Relaxed structures: AlAs0.6875Sb0.3125/In0.6875Al0.3125As on InP(110)

Each layer is strained to the substrate's lattice, and an alloy is one quasirandom cell.

A superlattice of the two layers (Al42As54In22Sb10), relaxed in r2SCAN:
128
Lattice="8.3226 0 0 0 11.77 0 0 0 33.3274" pbc="T T T"
Al 4.158 5.921 0.949
Sb 6.234 10.307 0.948
Al 0.099 0.038 0.976
As 2.084 10.299 1.006
Al 4.059 0.037 1.122
As 2.077 4.547 1.073
As 6.244 4.556 1.099
Al 0.001 5.923 1.07
As 0.015 1.636 2.887
Al 2.083 8.761 2.95
As 4.144 1.63 3.043
Al 2.076 3.043 3.035
Al 6.244 3.025 3.032
As 4.136 7.333 2.958
Al 6.231 8.669 3.004
As 0.017 7.343 3.085
Al 8.321 0.187 4.871
Al 4.145 5.841 4.925
Sb 2.083 10.382 5.034
Sb 6.232 10.377 5.016
Al 4.154 0.249 5.097
As 2.076 4.472 5.057
As 6.241 4.473 5.063
Al 0.015 5.896 5.097
Sb 0.006 1.603 7.099
Al 2.164 3.122 7.132
Al 6.145 3.102 7.143
As 0.027 7.335 7.142
Sb 4.145 7.358 7.095
Al 6.36 8.799 7.122
As 4.14 1.631 7.156
Al 1.976 8.888 7.21
Al 4.064 0.137 9.161
As 2.075 4.489 9.197
As 6.242 4.49 9.187
Al 4.159 5.838 9.247
Al 8.321 5.894 9.165
As 2.084 10.36 9.201
Sb 6.234 10.358 9.235
Al 0.097 0.068 9.26
Al 2.091 8.772 11.12
As 0.015 1.637 11.161
As 4.142 1.632 11.153
Al 2.071 3.036 11.204
Al 6.247 3.009 11.167
As 0.018 7.34 11.174
As 4.135 7.33 11.189
Al 6.224 8.674 11.263
Al 8.32 0.159 13.11
Al 4.148 5.836 13.143
Al 4.158 0.225 13.186
As 2.071 4.475 13.232
As 6.244 4.482 13.184
Al 0.005 5.904 13.201
Sb 2.087 10.366 13.222
Sb 6.232 10.363 13.306
As 4.164 1.63 15.206
Al 6.145 3.082 15.241
As 8.314 7.381 15.2
Sb 8.315 1.6 15.306
Al 2.174 3.077 15.289
Sb 4.164 7.371 15.292
Al 1.972 8.823 15.368
Al 6.346 8.833 15.461
In 4.183 11.739 17.292
As 2.085 4.322 17.399
As 6.238 4.282 17.369
In 8.305 5.867 17.356
As 2.08 10.186 17.385
In 4.182 5.849 17.611
As 6.231 10.1 17.554
In 8.296 11.707 17.556
As 4.159 1.328 19.533
As 8.228 7.367 19.505
In 2.076 2.881 19.594
In 6.247 2.873 19.588
In 2.088 8.797 19.613
Al 6.248 8.784 19.65
As 0.003 1.302 19.799
As 4.264 7.339 19.766
As 2.185 4.492 21.675
As 6.143 4.464 21.684
In 8.313 5.922 21.685
As 6.352 10.129 21.734
In 4.185 11.622 21.694
Al 4.178 5.922 21.763
As 1.984 10.211 21.825
Al 8.31 11.631 21.784
As 8.315 1.315 23.754
As 4.172 1.37 23.81
In 2.077 2.903 23.767
In 6.251 2.902 23.776
As 0.004 7.448 23.819
As 4.165 7.394 23.752
Al 2.086 8.765 23.809
Al 6.245 8.761 23.804
As 2.077 4.359 25.942
In 8.313 5.904 25.939
As 6.235 10.026 25.931
As 2.093 10.107 25.861
In 4.185 11.641 25.941
As 6.254 4.331 25.952
In 4.18 5.909 25.955
In 8.305 11.64 25.959
As 4.165 1.329 28.111
In 2.078 2.878 28.1
In 6.248 2.886 28.134
As 8.224 7.366 28.096
In 2.092 8.773 28.117
Al 6.244 8.774 28.061
As 0.001 1.28 28.2
As 4.271 7.316 28.193
As 6.348 10.135 30.125
As 6.141 4.447 30.245
As 2.183 4.493 30.163
Al 4.176 5.918 30.217
Al 8.311 11.645 30.224
In 8.312 5.915 30.265
As 1.983 10.216 30.311
In 4.185 11.64 30.284
As 0.016 1.331 32.217
As 4.144 7.362 32.239
Al 6.245 8.731 32.155
In 2.074 2.966 32.282
Al 2.08 8.816 32.323
As 4.139 1.384 32.423
In 6.248 2.914 32.367
As 0.016 7.417 32.429
